Relaxed structures: P63/mmc WSe2(0001) on P21/m ZrS3(001)

10 cells of WSe2(0001) on 5 of ZrS3(001), with [14-50] along [120]; the film is strained by +4.3% and −4.9% in the plane and +0.7% along its normal. The learned potential PET-MAD placed the film on the substrate, for up to three pairs of terminations. DFT then relaxed up to 6 Å on each side of the interface, with the rest of the substrate held and the rest of the film rigid, and the same atoms of each slab alone.

The strained slab of P63/mmc WSe2(0001) alone (80 Se and 40 W atoms), relaxed in r2SCAN+rVV10:
120
Lattice="-7.2734 5.1429 0 -3.6367 -10.2858 0 0 0 38.4" pbc="T T F"
Se -3.527 -6.622 7.577
Se -6.801 -5.593 7.577
Se -10.074 -4.565 7.577
Se -4.255 -3.536 7.577
Se -7.528 -2.508 7.577
Se -1.709 -1.479 7.577
Se -4.982 -0.451 7.577
Se -8.255 0.578 7.577
Se -2.437 1.606 7.577
Se -5.71 2.635 7.577
W -4.155 -8.366 9.242
W -7.428 -7.337 9.243
W -4.882 -5.28 9.243
W -8.155 -4.252 9.243
W -2.336 -3.223 9.243
W -5.61 -2.194 9.243
W -8.882 -1.166 9.243
W -3.064 -0.137 9.243
W -6.337 0.891 9.243
W -7.064 3.977 9.243
Se -3.528 -6.623 10.908
Se -6.801 -5.593 10.908
Se -10.074 -4.565 10.908
Se -4.255 -3.536 10.908
Se -7.528 -2.508 10.908
Se -1.709 -1.48 10.908
Se -4.982 -0.451 10.908
Se -8.255 0.578 10.908
Se -2.436 1.606 10.908
Se -5.71 2.635 10.908
Se -5.4 -6.881 14.168
Se -8.673 -5.853 14.168
Se -2.855 -4.824 14.168
Se -6.127 -3.796 14.168
Se -9.401 -2.767 14.168
Se -3.582 -1.738 14.168
Se -6.855 -0.71 14.168
Se -1.036 0.319 14.168
Se -4.309 1.347 14.168
Se -7.582 2.376 14.168
W -4.047 -8.224 15.839
W -7.32 -7.195 15.839
W -4.774 -5.138 15.839
W -8.047 -4.109 15.839
W -2.229 -3.081 15.839
W -5.502 -2.052 15.839
W -8.775 -1.024 15.839
W -2.956 0.005 15.839
W -6.229 1.033 15.839
W -6.956 4.119 15.839
Se -5.401 -6.879 17.511
Se -8.674 -5.85 17.511
Se -2.855 -4.822 17.511
Se -6.128 -3.793 17.511
Se -9.401 -2.765 17.511
Se -3.583 -1.736 17.511
Se -6.856 -0.708 17.511
Se -1.037 0.321 17.511
Se -4.31 1.349 17.511
Se -7.583 2.378 17.511
Se -4.039 -8.227 20.753
Se -7.312 -7.199 20.753
Se -4.766 -5.142 20.753
Se -8.039 -4.113 20.753
Se -2.22 -3.084 20.753
Se -5.494 -2.056 20.753
Se -8.767 -1.027 20.753
Se -2.948 0.001 20.753
Se -6.221 1.03 20.753
Se -6.948 4.116 20.753
W -5.393 -6.885 22.424
W -8.666 -5.856 22.424
W -2.847 -4.827 22.424
W -6.12 -3.799 22.424
W -9.393 -2.77 22.424
W -3.575 -1.742 22.424
W -6.848 -0.713 22.424
W -1.029 0.316 22.424
W -4.302 1.344 22.424
W -7.575 2.373 22.424
Se -4.039 -8.228 24.095
Se -7.312 -7.2 24.095
Se -4.767 -5.143 24.095
Se -8.04 -4.114 24.095
Se -2.221 -3.086 24.095
Se -5.494 -2.057 24.095
Se -8.767 -1.028 24.095
Se -2.948 0 24.095
Se -6.221 1.029 24.095
Se -6.949 4.114 24.095
Se -5.43 -6.889 27.444
Se -8.703 -5.86 27.444
Se -2.884 -4.831 27.444
Se -6.158 -3.803 27.444
Se -9.431 -2.774 27.444
Se -3.612 -1.746 27.444
Se -6.885 -0.717 27.444
Se -1.066 0.311 27.444
Se -4.339 1.34 27.444
Se -7.612 2.369 27.444
W -4.076 -8.229 29.108
W -7.349 -7.201 29.108
W -4.804 -5.144 29.108
W -8.077 -4.115 29.108
W -2.258 -3.087 29.108
W -5.531 -2.058 29.108
W -8.804 -1.029 29.108
W -2.985 -0.001 29.108
W -6.258 1.028 29.108
W -6.986 4.113 29.108
Se -5.427 -6.884 30.776
Se -8.7 -5.855 30.776
Se -2.881 -4.827 30.776
Se -6.154 -3.798 30.776
Se -9.427 -2.77 30.776
Se -3.608 -1.741 30.776
Se -6.881 -0.712 30.776
Se -1.063 0.316 30.776
Se -4.336 1.345 30.776
Se -7.609 2.373 30.776
